Relaxed structures from a DFT study of these cases:
- solid Ir(C6H10)(C5H5) (C6H10 has SMILES C=C(C)C(=C)C); molecular crystal, 4 formula units per primitive cell, hypothetical packing copied from the Co analogue
- gaseous Ir(C6H10)(C5H5) (C6H10 has SMILES C=C(C)C(=C)C); 4 formula units per primitive cell, hypothetical packing copied from the Co analogue

They can include metastable forms, forms that only their symmetry keeps from distorting, and reference structures, such as a clean host or a free molecule. Many lattices were held, and may come from another functional.

The crystal (Ir(C6H10)(C5H5)), relaxed in rev-vdW-DF2 with the lattice free:
{"group": "P2_1/c", "cell": {"a": 11.539, "b": 7.772, "c": 10.927, "beta": 98.87}, "sites": [["C", "4e", 0.0179, 0.1287, 0.1631], ["C", "4e", 0.1067, 0.0673, 0.2691], ["C", "4e", 0.116, 0.1403, 0.3925], ["C", "4e", 0.1944, 0.5618, 0.756], ["C", "4e", 0.2066, 0.6452, 0.6347], ["C", "4e", 0.2751, 0.5955, 0.8691], ["C", "4e", 0.3128, 0.0506, 0.7939], ["C", "4e", 0.3532, 0.1447, 0.6956], ["C", "4e", 0.3803, 0.1056, 0.91], ["C", "4e", 0.4437, 0.24, 0.2501], ["C", "4e", 0.4604, 0.2356, 0.8826], ["H", "4e", 0.006, 0.7362, 0.8236], ["H", "4e", 0.0494, 0.118, 0.0736], ["H", "4e", 0.0633, 0.244, 0.8996], ["H", "4e", 0.0634, 0.5515, 0.3423], ["H", "4e", 0.1215, 0.0572, 0.4745], ["H", "4e", 0.148, 0.7415, 0.1182], ["H", "4e", 0.1842, 0.5579, 0.5553], ["H", "4e", 0.2417, 0.6222, 0.9557], ["H", "4e", 0.2458, 0.549, 0.2834], ["H", "4e", 0.2972, 0.6905, 0.6362], ["H", "4e", 0.3205, 0.133, 0.5967], ["H", "4e", 0.3532, 0.6705, 0.8578], ["H", "4e", 0.3717, 0.0567, 0.0015], ["H", "4e", 0.4778, 0.6943, 0.05], ["H", "4e", 0.4921, 0.149, 0.2015], ["Ir", "4e", 0.2785, 0.1714, 0.3238]]}

A free molecule (11 C, 15 H and 1 Ir atoms), relaxed in rev-vdW-DF2:
27
pbc="F F F"
H -1.972 -2.681 -1.316
H -1.586 -1.258 -2.307
H -2.504 -1.066 -0.791
H -2.358 -0.836 1.33
H -1.242 -0.714 2.715
H -1.737 -2.31 2.11
H 1.751 -1.985 -0.907
H 0.84 -1.286 -2.328
H 1.886 -1.772 1.065
H 1.164 -0.772 2.414
H 1.25 1.92 -2.504
H 3.006 2.057 -0.429
H -1.247 2.297 -1.531
H 1.548 2.391 1.845
H -1.063 2.588 1.16
C -1.682 -1.616 -1.272
C -1.472 -1.283 1.802
C 0.897 -1.385 -1.239
C 1.076 -1.102 1.373
C 0.991 2.066 -1.458
C 1.925 2.122 -0.362
C -0.332 2.273 -0.944
C 1.148 2.315 0.837
C -0.235 2.427 0.474
C -0.375 -1.463 -0.546
C -0.277 -1.308 0.89
Ir 0.599 0.381 -0.082
